Relaxed structures from a DFT study of these cases:
- the reaction Hthd → thd* + H* (by O-H scission; Hthd = 2,2,6,6-tetramethyl-3,5-heptanedione (enol)) on amorphous HfO2 with 6.7 OH per nm²
- the reaction OH* + Hthd → thd* + H2O (Hthd = 2,2,6,6-tetramethyl-3,5-heptanedione (enol)) on amorphous HfO2 with 6.7 OH per nm²
- 2,2,6,6-tetramethyl-3,5-heptanedione (enol) adsorbed on amorphous HfO2 with 6.7 OH per nm²

They can include metastable forms and reference structures, such as a clean host or a free molecule. Learned potentials proposed many of the starting structures, and made any amorphous part.

A slab (C11H48Hf56O128), relaxed in r2SCAN+rVV10 with the first 98 atoms held:
243
Lattice="15.2472 0 0 -0.319 15.6743 0 0 0 35" pbc="T T F"
H 7.604 2.005 6
H -0.179 9.842 6
O 8.225 2.324 6.655
O 0.442 10.161 6.655
H 1.45 0.731 7.021
H 4.524 0.804 7.006
H 8.914 8.568 7.021
H 11.988 8.641 7.006
O 8.821 7.727 7.479
O 1.038 15.564 7.479
O 3.826 1.022 7.627
O 11.291 8.86 7.627
H 10.919 1.131 7.691
H 3.136 8.968 7.691
O 7.547 5.319 7.87
O -0.236 13.156 7.87
O 5.129 7.232 8.066
O 12.593 15.069 8.066
Hf 7.816 3.453 8.209
H 10.625 4.383 8.22
Hf 0.032 11.29 8.209
H 2.842 12.22 8.22
O 5.897 3.012 8.3
O 10.089 3.586 8.312
O 13.361 10.85 8.3
O 2.306 11.423 8.312
O 10.721 0.922 8.61
Hf 7.031 7.106 8.558
O 2.938 8.759 8.61
Hf 14.495 14.944 8.558
O 2.511 3.734 8.75
O 9.975 11.571 8.75
O 11.856 6.194 8.916
Hf 10.344 7.409 8.914
O 4.073 14.031 8.916
Hf 2.561 15.247 8.914
Hf 4.123 2.649 8.981
H 1.353 7.215 8.958
Hf 11.587 10.486 8.981
H 8.817 15.052 8.958
O 14.827 1.235 9.287
O 7.044 9.072 9.287
O 0.89 6.638 9.578
O 8.354 14.475 9.578
O 14.596 4.25 9.751
Hf 4.214 7.455 9.782
O 6.813 12.088 9.751
Hf 11.678 15.292 9.782
O 8.764 6.704 9.932
O 0.981 14.541 9.932
Hf 10.463 2.474 10.042
Hf 2.68 10.312 10.042
O 3.262 1.059 10.13
O 8.433 2.797 10.117
Hf 1.417 4.688 10.109
O 10.726 8.896 10.13
O 0.65 10.634 10.117
Hf 8.881 12.526 10.109
Hf 13.088 5.505 10.356
O 3.423 5.713 10.39
O 6.07 6.754 10.431
Hf 5.305 13.342 10.356
O 10.887 13.55 10.39
O 13.534 14.591 10.431
O 11.571 4.074 10.567
O 3.788 11.911 10.567
O 12.37 1.489 10.836
Hf 14.381 2.308 10.78
O 4.586 9.326 10.836
Hf 6.598 10.145 10.78
O 4.514 3.097 10.872
O 11.978 10.934 10.872
O 10.217 0.44 10.973
O 13.995 7.212 10.951
O 2.434 8.277 10.973
O 6.212 15.049 10.951
O 1.076 2.909 11.216
O 8.54 10.746 11.216
O 6.831 4.718 11.661
Hf 7.788 6.702 11.7
Hf 0.68 7.495 11.69
O 14.295 12.555 11.661
Hf 0.005 14.54 11.7
Hf 8.144 15.332 11.69
Hf 4.758 4.939 11.828
Hf 12.222 12.776 11.828
Hf 2.804 2.056 11.92
Hf 10.268 9.893 11.92
O 0.854 5.526 11.956
O 8.318 13.363 11.956
O 11.955 6.266 12.061
O 4.172 14.104 12.061
O 10.081 2.694 12.168
Hf 8.046 3.218 12.179
O 13.575 4.257 12.203
O 2.298 10.531 12.168
Hf 0.263 11.055 12.179
O 5.792 12.094 12.203
O 6.822 8.71 12.243
O 1.731 0.351 12.337
O 14.588 0.896 12.268
O 7.279 1.347 12.329
O 9.211 8.181 12.334
O 14.741 9.183 12.333
O 9.196 5.182 12.548
O 1.388 13.023 12.546
O 3.048 4.081 12.594
Hf 11.305 4.392 12.632
O 10.511 11.915 12.593
Hf 3.558 12.204 12.643
Hf 11.376 0.892 12.742
O 4.582 6.87 12.79
Hf 13.141 7.805 12.764
Hf 3.602 8.754 12.771
O 12.047 14.701 12.789
Hf 5.355 15.636 12.767
O 4.215 1.247 13.16
O 11.678 9.08 13.166
O 9.629 0.078 13.467
O 12.133 2.626 13.489
O 1.853 7.924 13.476
Hf 14.949 4.733 13.61
O 14.537 6.732 13.61
O 4.357 10.47 13.566
Hf 7.165 12.563 13.614
O 6.76 14.569 13.603
O 7.348 6.642 13.717
O 14.798 14.505 13.727
O 5.149 4.564 13.916
O 12.608 12.401 13.919
Hf 0.568 0.938 13.991
Hf 8.035 8.769 13.973
O 2.181 2.28 14.229
O 7.881 3.571 14.245
O 9.646 10.115 14.237
O 7.139 10.599 14.236
O 14.927 2.772 14.266
O 0.096 11.409 14.251
O 10.695 4.802 14.531
O 2.914 12.707 14.498
Hf 3.074 4.213 14.58
Hf 10.537 12.05 14.576
Hf 5.46 6.676 14.728
Hf 0.95 13.354 14.739
O 11.813 0.541 14.831
O 1.384 5.277 14.799
Hf 8.736 5.504 14.752
O 8.846 13.11 14.779
Hf 12.93 14.529 14.75
H 14.99 7.145 14.935
O 4.039 8.366 14.865
H 7.209 14.98 14.914
O 5.95 1.403 15.01
O 13.396 9.235 15.025
Hf 13.126 2.315 15.142
O 13.41 4.497 15.098
O 9.437 7.586 15.071
O 5.656 12.35 15.137
O 1.653 15.433 15.067
Hf 3.666 1.023 15.158
Hf 11.125 8.862 15.168
O 12.237 7.085 15.315
O 6.485 8.38 15.343
Hf 5.402 10.155 15.264
O 4.464 14.934 15.289
O 14.245 0.584 15.399
Hf 6.184 3.426 15.378
Hf 2.19 7.291 15.377
Hf 13.646 11.268 15.376
Hf 9.642 15.133 15.368
O 3.729 5.939 15.628
O 11.187 13.787 15.62
O 4.107 3.031 15.82
O 11.561 10.873 15.834
O 7.581 15.23 15.838
O 6.814 5.369 15.861
O 0.114 7.398 15.854
O 14.257 13.214 15.863
Hf 11.873 5.271 16.089
Hf 4.074 13.111 16.078
O 4 10.994 16.61
O 11.984 3.104 16.711
O 9.765 5.311 16.71
O 1.956 13.169 16.69
Hf 6.255 0.319 16.786
Hf 13.716 8.159 16.804
H 3.249 10.408 16.822
O 10.083 0.748 16.903
O 2.278 8.534 16.949
H 11.248 2.514 16.971
O 4.196 0.87 17.245
O 6.659 2.442 17.177
O 14.108 10.293 17.179
O 6.716 10.516 17.198
H 7.654 12.053 17.152
H 7.627 7.462 17.285
H 5.167 8.287 17.276
O 11.644 8.687 17.256
H 1.557 13.654 17.416
H 9.313 0.8 17.49
H 9.38 5.788 17.45
H 1.497 8.585 17.521
H 4.14 1.761 17.61
O 13.002 6.23 17.621
H 11.57 9.564 17.65
O 8.357 12.561 17.631
O 5.197 14.074 17.611
H 10.695 13.816 17.923
H 7.148 2.619 17.984
H 14.594 10.467 17.989
C 7.233 9.966 18.213
H 11.582 11.523 18.282
C 7.598 7.536 18.372
C 5.236 8.426 18.352
O 7.382 0.374 18.481
H 13.33 5.919 18.464
O 14.832 8.262 18.499
H 5.4 13.869 18.524
H 4.568 9.242 18.629
C 8.855 11.794 18.581
H 8.614 7.694 18.745
H 7.217 6.591 18.768
H 4.861 7.508 18.809
C 6.667 8.681 18.816
C 8.369 10.538 18.846
C 10.301 13.826 18.939
H 7.366 15.224 18.866
H -0.13 7.498 19.004
H 9.441 14.495 18.966
C 11.221 11.545 19.313
C 9.959 12.417 19.416
H 11.07 14.247 19.588
H 8.823 9.999 19.661
H 11.044 10.523 19.657
H 12.008 11.977 19.936
C 6.652 8.761 20.352
H 6.151 7.872 20.741
H 6.102 9.637 20.7
H 7.651 8.786 20.786
C 9.487 12.478 20.88
H 8.578 13.077 20.972
H 9.285 11.487 21.287
H 10.264 12.947 21.487

A slab (C11H48Hf56O128), relaxed in r2SCAN+rVV10 with the first 98 atoms held:
243
Lattice="15.2472 0 0 -0.319 15.6743 0 0 0 35" pbc="T T F"
H 7.604 2.005 6
H -0.179 9.842 6
O 8.225 2.324 6.655
O 0.442 10.161 6.655
H 1.45 0.731 7.021
H 4.524 0.804 7.006
H 8.914 8.568 7.021
H 11.988 8.641 7.006
O 8.821 7.727 7.479
O 1.038 15.564 7.479
O 3.826 1.022 7.627
O 11.291 8.86 7.627
H 10.919 1.131 7.691
H 3.136 8.968 7.691
O 7.547 5.319 7.87
O -0.236 13.156 7.87
O 5.129 7.232 8.066
O 12.593 15.069 8.066
Hf 7.816 3.453 8.209
H 10.625 4.383 8.22
Hf 0.032 11.29 8.209
H 2.842 12.22 8.22
O 5.897 3.012 8.3
O 10.089 3.586 8.312
O 13.361 10.85 8.3
O 2.306 11.423 8.312
O 10.721 0.922 8.61
Hf 7.031 7.106 8.558
O 2.938 8.759 8.61
Hf 14.495 14.944 8.558
O 2.511 3.734 8.75
O 9.975 11.571 8.75
O 11.856 6.194 8.916
Hf 10.344 7.409 8.914
O 4.073 14.031 8.916
Hf 2.561 15.247 8.914
Hf 4.123 2.649 8.981
H 1.353 7.215 8.958
Hf 11.587 10.486 8.981
H 8.817 15.052 8.958
O 14.827 1.235 9.287
O 7.044 9.072 9.287
O 0.89 6.638 9.578
O 8.354 14.475 9.578
O 14.596 4.25 9.751
Hf 4.214 7.455 9.782
O 6.813 12.088 9.751
Hf 11.678 15.292 9.782
O 8.764 6.704 9.932
O 0.981 14.541 9.932
Hf 10.463 2.474 10.042
Hf 2.68 10.312 10.042
O 3.262 1.059 10.13
O 8.433 2.797 10.117
Hf 1.417 4.688 10.109
O 10.726 8.896 10.13
O 0.65 10.634 10.117
Hf 8.881 12.526 10.109
Hf 13.088 5.505 10.356
O 3.423 5.713 10.39
O 6.07 6.754 10.431
Hf 5.305 13.342 10.356
O 10.887 13.55 10.39
O 13.534 14.591 10.431
O 11.571 4.074 10.567
O 3.788 11.911 10.567
O 12.37 1.489 10.836
Hf 14.381 2.308 10.78
O 4.586 9.326 10.836
Hf 6.598 10.145 10.78
O 4.514 3.097 10.872
O 11.978 10.934 10.872
O 10.217 0.44 10.973
O 13.995 7.212 10.951
O 2.434 8.277 10.973
O 6.212 15.049 10.951
O 1.076 2.909 11.216
O 8.54 10.746 11.216
O 6.831 4.718 11.661
Hf 7.788 6.702 11.7
Hf 0.68 7.495 11.69
O 14.295 12.555 11.661
Hf 0.005 14.54 11.7
Hf 8.144 15.332 11.69
Hf 4.758 4.939 11.828
Hf 12.222 12.776 11.828
Hf 2.804 2.056 11.92
Hf 10.268 9.893 11.92
O 0.854 5.526 11.956
O 8.318 13.363 11.956
O 11.955 6.266 12.061
O 4.172 14.104 12.061
O 10.081 2.694 12.168
Hf 8.046 3.218 12.179
O 13.575 4.257 12.203
O 2.298 10.531 12.168
Hf 0.263 11.055 12.179
O 5.792 12.094 12.203
O 1.737 0.349 12.336
O 14.595 0.889 12.264
O 7.281 1.347 12.331
O 9.206 8.184 12.338
O 6.817 8.717 12.258
O 14.743 9.183 12.33
O 1.406 13.026 12.548
O 3.049 4.08 12.597
Hf 11.308 4.39 12.634
O 9.192 5.188 12.551
O 10.512 11.915 12.596
Hf 3.526 12.229 12.633
Hf 11.373 0.888 12.746
Hf 3.593 8.727 12.742
O 4.587 6.864 12.79
Hf 13.144 7.802 12.764
O 12.052 14.7 12.793
Hf 5.359 15.637 12.776
O 4.22 1.251 13.153
O 11.682 9.079 13.163
O 9.634 0.073 13.47
O 12.133 2.624 13.492
O 1.847 7.912 13.466
O 4.356 10.459 13.484
Hf 14.954 4.73 13.61
O 14.541 6.73 13.609
Hf 7.178 12.567 13.6
O 6.771 14.567 13.6
O 7.348 6.659 13.729
O 14.809 14.496 13.728
O 5.152 4.568 13.921
O 12.617 12.397 13.918
Hf 0.575 0.93 13.991
Hf 8.043 8.765 13.989
O 2.187 2.274 14.235
O 7.886 3.572 14.245
O 9.654 10.11 14.238
O 7.151 10.599 14.231
O 0.101 11.406 14.245
O 14.931 2.766 14.259
O 10.699 4.805 14.532
O 2.912 12.633 14.526
Hf 3.083 4.212 14.583
Hf 10.546 12.049 14.583
O 11.817 0.54 14.837
O 1.39 5.274 14.799
Hf 8.737 5.507 14.76
Hf 5.474 6.684 14.751
O 4.035 8.377 14.832
O 8.853 13.103 14.804
Hf 0.962 13.35 14.759
Hf 12.939 14.524 14.753
H 15 7.147 14.927
H 7.227 14.992 14.91
O 5.946 1.394 15.006
O 13.408 9.232 15.021
Hf 13.132 2.311 15.143
O 13.416 4.495 15.097
O 9.449 7.583 15.073
Hf 5.358 10.152 15.132
O 5.646 12.328 15.095
O 1.661 15.418 15.064
Hf 3.677 1.021 15.156
Hf 11.141 8.859 15.166
O 4.454 14.915 15.247
O 12.248 7.083 15.314
O 14.252 0.58 15.396
Hf 6.19 3.416 15.379
Hf 2.194 7.291 15.369
O 6.472 8.416 15.396
Hf 13.656 11.265 15.376
Hf 9.663 15.123 15.384
O 3.735 5.947 15.625
O 11.205 13.777 15.621
O 4.113 3.028 15.823
O 0.128 7.401 15.845
O 11.573 10.869 15.833
O 7.598 15.243 15.831
O 6.817 5.372 15.861
O 14.283 13.207 15.861
Hf 11.88 5.27 16.089
Hf 4.106 13.12 16.079
O 11.997 3.107 16.714
O 9.772 5.308 16.71
O 4.183 10.934 16.674
O 2.001 13.151 16.707
Hf 6.277 0.311 16.803
Hf 13.734 8.159 16.805
H 7.415 11.523 16.788
O 2.313 8.547 16.931
H 3.44 10.341 16.904
O 10.107 0.654 16.972
H 11.273 2.521 17.009
H 8.926 10.646 17.015
O 4.206 0.841 17.231
O 6.687 2.444 17.164
O 14.139 10.285 17.173
O 11.673 8.712 17.258
H 9.382 5.764 17.46
H 1.541 8.607 17.515
C 7.965 10.882 17.483
H 1.627 13.613 17.463
H 9.349 0.685 17.577
H 4.134 1.714 17.633
O 13.006 6.238 17.62
H 11.629 9.609 17.609
H 7.433 9.938 17.623
O 5.246 14.073 17.57
H 8.444 13.55 17.834
H 7.149 2.619 17.987
H 14.62 10.475 17.982
H 9.955 12.644 18.032
H 5.674 13.774 18.387
O 7.378 0.376 18.488
H 13.27 5.965 18.499
O 14.871 8.244 18.49
C 9.006 12.9 18.509
H 4.084 8.866 18.848
H 2.45 10.905 18.754
C 8.219 11.623 18.804
H -0.089 7.46 18.961
H 7.2 15.276 19.042
H 9.982 10.483 19.307
H 6.14 9.925 19.381
H 9.219 13.462 19.418
C 6.885 11.96 19.463
C 5.929 10.934 19.693
C 9.016 10.721 19.759
C 2.311 10.754 19.826
O 6.639 13.16 19.787
C 3.933 8.842 19.928
H 8.496 9.783 19.958
H 1.508 10.025 19.961
H 3.096 8.168 20.118
C 4.702 11.219 20.255
H 2.008 11.702 20.27
H 4.817 8.419 20.409
H 5.235 12.993 20.438
C 3.595 10.221 20.488
O 4.41 12.443 20.648
H 9.201 11.223 20.711
C 3.372 10.121 22.008
H 2.548 9.432 22.205
H 3.121 11.093 22.432
H 4.264 9.74 22.51

A slab (C11H48Hf56O128), relaxed in r2SCAN+rVV10 with the first 98 atoms held:
243
Lattice="15.2472 0 0 -0.319 15.6743 0 0 0 35" pbc="T T F"
H 7.604 2.005 6
H -0.179 9.842 6
O 8.225 2.324 6.655
O 0.442 10.161 6.655
H 1.45 0.731 7.021
H 4.524 0.804 7.005
H 8.914 8.568 7.021
H 11.988 8.641 7.005
O 8.821 7.727 7.479
O 1.038 15.564 7.479
O 3.826 1.022 7.627
O 11.291 8.86 7.627
H 10.919 1.131 7.691
H 3.136 8.968 7.691
O 7.547 5.319 7.87
O -0.236 13.156 7.87
O 5.129 7.232 8.066
O 12.593 15.069 8.066
Hf 7.816 3.453 8.209
H 10.625 4.383 8.22
Hf 0.032 11.29 8.209
H 2.842 12.22 8.22
O 5.897 3.012 8.3
O 10.089 3.586 8.312
O 13.361 10.85 8.3
O 2.306 11.423 8.312
O 10.721 0.922 8.61
Hf 7.031 7.106 8.558
O 2.938 8.759 8.61
Hf 14.495 14.944 8.558
O 2.511 3.734 8.75
O 9.975 11.571 8.75
O 11.856 6.194 8.916
Hf 10.344 7.409 8.914
O 4.073 14.031 8.916
Hf 2.561 15.247 8.914
Hf 4.123 2.649 8.981
H 1.353 7.215 8.958
Hf 11.587 10.486 8.981
H 8.817 15.052 8.958
O 14.827 1.235 9.287
O 7.044 9.072 9.287
O 0.89 6.638 9.578
O 8.354 14.475 9.578
O 14.596 4.25 9.751
Hf 4.214 7.455 9.782
O 6.813 12.088 9.751
Hf 11.678 15.292 9.782
O 8.764 6.704 9.932
O 0.981 14.541 9.932
Hf 10.463 2.474 10.042
Hf 2.68 10.312 10.042
O 3.262 1.059 10.13
O 8.433 2.797 10.117
Hf 1.417 4.688 10.109
O 10.726 8.896 10.13
O 0.65 10.634 10.117
Hf 8.881 12.526 10.109
Hf 13.088 5.505 10.356
O 3.423 5.713 10.39
O 6.07 6.754 10.431
Hf 5.305 13.342 10.356
O 10.887 13.55 10.39
O 13.534 14.591 10.431
O 11.571 4.074 10.567
O 3.788 11.911 10.567
O 12.37 1.489 10.836
Hf 14.381 2.308 10.78
O 4.586 9.326 10.836
Hf 6.598 10.145 10.78
O 4.514 3.097 10.872
O 11.978 10.934 10.872
O 10.217 0.44 10.973
O 13.995 7.212 10.951
O 2.434 8.277 10.973
O 6.212 15.049 10.951
O 1.076 2.909 11.216
O 8.54 10.746 11.216
O 6.831 4.718 11.661
Hf 7.788 6.702 11.7
Hf 0.68 7.495 11.69
O 14.295 12.555 11.661
Hf 0.005 14.54 11.7
Hf 8.144 15.332 11.69
Hf 4.758 4.939 11.828
Hf 12.222 12.776 11.828
Hf 2.804 2.056 11.92
Hf 10.268 9.893 11.92
O 0.854 5.526 11.956
O 8.318 13.363 11.956
O 11.955 6.266 12.061
O 4.172 14.104 12.061
O 10.081 2.694 12.168
Hf 8.046 3.218 12.179
O 13.575 4.257 12.203
O 2.298 10.531 12.168
Hf 0.263 11.055 12.179
O 5.792 12.094 12.203
O 14.599 0.881 12.245
O 1.738 0.355 12.341
O 7.279 1.34 12.338
O 9.215 8.186 12.35
O 6.814 8.743 12.269
O 14.757 9.196 12.345
O 9.136 5.195 12.538
O 3.052 4.077 12.595
O 10.511 11.93 12.591
Hf 3.501 12.236 12.632
O 1.423 13.035 12.553
Hf 11.4 4.332 12.661
Hf 3.597 8.735 12.739
Hf 11.406 0.928 12.78
O 4.589 6.867 12.793
Hf 13.114 7.758 12.818
O 12.053 14.712 12.811
Hf 5.356 15.645 12.754
O 11.764 9.206 13.148
O 4.215 1.241 13.179
O 9.634 0.051 13.442
O 1.871 7.927 13.471
O 4.342 10.478 13.502
O 12.143 2.605 13.631
Hf 14.946 4.72 13.632
O 14.62 6.759 13.595
Hf 7.156 12.562 13.592
O 6.748 14.569 13.613
O 7.33 6.685 13.729
O 14.806 14.489 13.721
O 5.15 4.565 13.916
O 12.614 12.392 13.927
Hf 0.539 0.961 13.982
Hf 8.031 8.779 13.993
O 2.175 2.289 14.24
O 9.652 10.117 14.199
O 14.882 2.767 14.289
O 7.878 3.563 14.253
O 7.151 10.617 14.275
O 0.111 11.443 14.257
O 10.646 4.835 14.463
O 2.93 12.674 14.54
Hf 3.071 4.214 14.576
Hf 10.568 12.014 14.575
Hf 8.721 5.511 14.715
O 1.398 5.289 14.775
Hf 5.469 6.699 14.752
O 12.196 7.121 14.838
O 4.05 8.385 14.833
O 8.873 13.112 14.766
Hf 0.962 13.376 14.762
Hf 12.93 14.532 14.756
O 11.739 0.497 14.894
H 15.032 7.157 14.893
H 7.225 15.032 14.871
O 5.963 1.395 15.025
O 13.372 4.589 15.025
O 9.432 7.627 15.081
Hf 11.142 8.856 15.093
O 13.509 9.269 15.09
Hf 5.346 10.158 15.149
O 5.64 12.345 15.109
O 1.653 15.443 15.076
Hf 3.658 1.029 15.172
O 14.246 0.548 15.345
O 4.465 14.94 15.345
Hf 9.642 15.036 15.276
Hf 13.16 2.318 15.436
Hf 6.179 3.447 15.372
Hf 2.221 7.3 15.369
O 6.469 8.431 15.407
Hf 13.665 11.291 15.38
O 3.743 5.942 15.625
O 11.192 13.737 15.637
O 4.115 3.025 15.819
O 0.167 7.404 15.834
O 11.574 10.82 15.83
O 7.625 15.286 15.792
O 6.798 5.374 15.859
Hf 11.86 5.453 15.941
O 14.281 13.237 15.875
Hf 4.104 13.121 16.101
O 11.74 3.41 16.604
O 9.76 5.425 16.663
O 4.22 10.956 16.727
O 1.998 13.178 16.724
Hf 6.293 0.344 16.773
Hf 13.897 8.28 16.84
H 10.901 3.052 16.904
O 2.365 8.532 16.947
H 3.498 10.361 17.011
O 9.999 0.555 17.073
O 14.45 3.041 17.053
O 11.746 8.435 17.145
O 6.682 2.453 17.175
H 2.125 3.716 17.207
H 0.791 4.865 17.199
O 14.143 10.41 17.234
O 4.246 0.882 17.271
H 9.383 6.013 17.322
H 14 5.647 17.379
O 13.263 6.274 17.381
H 10.906 0.682 17.466
O 12.584 0.934 17.479
H 1.61 13.66 17.46
H 4.195 1.779 17.623
H 1.625 8.583 17.573
O 5.305 14.088 17.616
H 9.215 0.534 17.704
H 11.508 9.176 17.714
C 1.477 4.32 17.848
H 7.164 2.662 17.978
H 14.626 10.656 18.026
H 11.395 14.114 18
C 14.961 2.547 18.106
H 13.972 13.745 18.186
H 5.802 13.64 18.303
O 7.658 0.396 18.368
C 13.395 0.637 18.413
H 2.116 5.031 18.379
O 15.042 8.39 18.503
C 14.578 1.338 18.684
C 0.743 3.423 18.841
H 2.238 1.839 18.979
H -0.062 7.588 19.013
C 11.433 14.463 19.032
H 7.378 15.36 19.012
C 13.886 14.091 19.219
H 10.591 15.135 19.214
H 14.435 4.891 19.319
C 12.762 15.135 19.362
H 15.154 0.997 19.527
H 14.851 14.497 19.527
C 1.777 2.599 19.615
H 11.301 13.6 19.688
C -0.055 4.292 19.83
H 13.662 13.233 19.859
H 2.564 3.263 19.981
H 0.625 4.969 20.356
H 1.345 2.1 20.484
H 14.682 3.673 20.57
C 12.697 15.636 20.814
H 12.261 0.745 20.923
H 13.969 0.363 21.157
H 12.424 14.808 21.472

A slab (C11H46Hf56O127), relaxed in r2SCAN+rVV10 with the first 98 atoms held:
240
Lattice="15.2472 0 0 -0.319 15.6743 0 0 0 35" pbc="T T F"
H 7.604 2.005 6
H -0.179 9.842 6
O 8.225 2.324 6.655
O 0.442 10.161 6.655
H 1.45 0.731 7.021
H 4.524 0.804 7.006
H 8.914 8.568 7.021
H 11.988 8.641 7.006
O 8.821 7.727 7.479
O 1.038 15.564 7.479
O 3.826 1.022 7.627
O 11.291 8.86 7.627
H 10.919 1.131 7.691
H 3.136 8.968 7.691
O 7.547 5.319 7.87
O -0.236 13.156 7.87
O 5.129 7.232 8.066
O 12.593 15.069 8.066
Hf 7.816 3.453 8.209
H 10.625 4.383 8.22
Hf 0.032 11.29 8.209
H 2.842 12.22 8.22
O 5.897 3.012 8.3
O 10.089 3.586 8.312
O 13.361 10.85 8.3
O 2.306 11.423 8.312
O 10.721 0.922 8.61
Hf 7.031 7.106 8.558
O 2.938 8.759 8.61
Hf 14.495 14.944 8.558
O 2.511 3.734 8.75
O 9.975 11.571 8.75
O 11.856 6.194 8.916
Hf 10.344 7.409 8.914
O 4.073 14.031 8.916
Hf 2.561 15.247 8.914
Hf 4.123 2.649 8.981
H 1.353 7.215 8.958
Hf 11.587 10.486 8.981
H 8.817 15.052 8.958
O 14.827 1.235 9.287
O 7.044 9.072 9.287
O 0.89 6.638 9.578
O 8.354 14.475 9.578
O 14.596 4.25 9.751
Hf 4.214 7.455 9.782
O 6.813 12.088 9.751
Hf 11.678 15.292 9.782
O 8.764 6.704 9.932
O 0.981 14.541 9.932
Hf 10.463 2.474 10.042
Hf 2.68 10.312 10.042
O 3.262 1.059 10.13
O 8.433 2.797 10.117
Hf 1.417 4.688 10.109
O 10.726 8.896 10.13
O 0.65 10.634 10.117
Hf 8.881 12.526 10.109
Hf 13.088 5.505 10.356
O 3.423 5.713 10.39
O 6.07 6.754 10.431
Hf 5.305 13.342 10.356
O 10.887 13.55 10.39
O 13.534 14.591 10.431
O 11.571 4.074 10.567
O 3.788 11.911 10.567
O 12.37 1.489 10.836
Hf 14.381 2.308 10.78
O 4.586 9.326 10.836
Hf 6.598 10.145 10.78
O 4.514 3.097 10.872
O 11.978 10.934 10.872
O 10.217 0.44 10.973
O 13.995 7.212 10.951
O 2.434 8.277 10.973
O 6.212 15.049 10.951
O 1.076 2.909 11.216
O 8.54 10.746 11.216
O 6.831 4.718 11.661
Hf 7.788 6.702 11.7
Hf 0.68 7.495 11.69
O 14.295 12.555 11.661
Hf 0.005 14.54 11.7
Hf 8.144 15.332 11.69
Hf 4.758 4.939 11.828
Hf 12.222 12.776 11.828
Hf 2.804 2.056 11.92
Hf 10.268 9.893 11.92
O 0.854 5.526 11.956
O 8.318 13.363 11.956
O 11.955 6.266 12.061
O 4.172 14.104 12.061
O 10.081 2.694 12.168
Hf 8.046 3.218 12.179
O 13.575 4.257 12.203
O 2.298 10.531 12.168
Hf 0.263 11.055 12.179
O 5.792 12.094 12.203
O 1.73 0.355 12.335
O 14.59 0.912 12.265
O 7.279 1.344 12.339
O 9.223 8.18 12.35
O 6.821 8.733 12.265
O 14.76 9.191 12.349
O 9.159 5.189 12.538
O 1.417 13.035 12.545
O 3.048 4.085 12.591
Hf 11.355 4.36 12.647
O 10.501 11.936 12.576
Hf 3.513 12.233 12.632
Hf 3.598 8.732 12.738
Hf 11.365 0.898 12.776
O 4.596 6.868 12.792
Hf 13.117 7.764 12.814
O 12.056 14.712 12.801
Hf 5.361 15.638 12.773
O 11.778 9.22 13.141
O 4.215 1.242 13.167
O 9.633 0.024 13.467
O 1.873 7.916 13.473
O 4.353 10.47 13.49
O 12.116 2.607 13.599
Hf 14.944 4.734 13.631
O 14.621 6.758 13.602
Hf 7.153 12.592 13.603
O 6.765 14.593 13.648
O 7.343 6.677 13.73
O 14.808 14.491 13.711
O 5.148 4.566 13.915
O 12.62 12.37 13.9
Hf 0.537 0.967 13.98
Hf 8.034 8.782 13.99
O 2.167 2.294 14.213
O 9.657 10.115 14.181
O 7.878 3.569 14.252
O 7.165 10.628 14.272
O 0.109 11.439 14.255
O 14.888 2.788 14.394
O 10.651 4.82 14.488
O 2.915 12.652 14.53
Hf 3.067 4.222 14.574
Hf 10.563 12.014 14.554
Hf 8.715 5.503 14.733
Hf 0.964 13.366 14.747
Hf 12.942 14.528 14.736
O 1.384 5.278 14.825
Hf 5.475 6.697 14.75
O 12.197 7.133 14.794
O 4.052 8.385 14.831
O 8.883 13.129 14.786
O 11.724 0.506 14.887
H 15.034 7.175 14.919
H 7.302 15.22 14.943
O 5.938 1.402 15.03
O 13.379 4.591 15.049
O 9.438 7.636 15.084
Hf 11.145 8.869 15.08
O 13.512 9.28 15.104
Hf 5.355 10.165 15.14
O 5.63 12.344 15.093
O 1.627 15.452 15.076
Hf 3.645 1.029 15.157
O 14.22 0.56 15.305
Hf 13.083 2.339 15.33
O 4.431 14.931 15.308
Hf 6.167 3.428 15.364
Hf 2.229 7.31 15.376
O 6.474 8.432 15.397
Hf 13.659 11.307 15.373
Hf 9.686 15.014 15.374
O 3.745 5.948 15.621
O 11.238 13.701 15.599
O 4.087 3.033 15.818
O 0.172 7.433 15.848
O 11.565 10.821 15.82
O 6.803 5.371 15.858
Hf 11.852 5.517 15.943
O 14.282 13.243 15.857
O 7.682 15.436 15.863
Hf 4.093 13.112 16.097
O 11.861 3.515 16.646
O 9.778 5.478 16.682
O 4.206 10.945 16.703
O 1.988 13.167 16.707
Hf 6.23 0.33 16.822
Hf 13.911 8.324 16.859
O 2.378 8.549 16.947
H 3.488 10.341 16.981
O 11.748 8.407 17.127
H 0.165 2.037 17.215
O 6.664 2.468 17.176
O 14.126 10.449 17.244
O 4.178 0.88 17.251
O 12.852 1.411 17.316
H 11.289 3.059 17.265
H 9.41 6.115 17.301
H 9.128 12.807 17.273
H 14.054 5.723 17.352
O 13.291 6.313 17.374
H 0.015 15.228 17.402
O 10.108 15.455 17.4
H 1.61 13.642 17.452
H 4.11 1.77 17.617
H 1.643 8.612 17.577
O 5.231 14.067 17.59
H 11.459 9.098 17.735
H 6.927 2.797 18.037
H 14.599 10.714 18.036
H 11.511 12.177 18.034
C 13.216 0.625 18.221
H 8.188 13.974 18.218
C -0.007 2.118 18.292
C 8.924 13.173 18.282
C 10.823 14.847 18.282
H 5.654 13.892 18.434
H 14.616 2.996 18.48
O 15.059 8.443 18.518
C -0.068 15.32 18.486
O 7.127 0.21 18.611
C 12.098 15.234 18.688
C 14.604 0.843 18.849
H 0.962 2.279 18.768
H 8.484 12.342 18.841
H 7.91 0.706 18.858
H 14.777 14.384 18.878
H 0.932 15.48 18.905
H -0.042 7.655 19.047
C 11.183 12.453 19.038
C 10.197 13.63 18.991
H 10.679 11.59 19.485
H 12.536 14.632 19.469
H 12.064 12.664 19.645
C 14.482 0.97 20.373
C 9.83 14.065 20.421
H 9.099 14.876 20.404
H 13.823 1.796 20.648
H 14.094 0.059 20.83
H 0.221 1.164 20.803
H 9.383 13.223 20.955
H 10.707 14.399 20.977
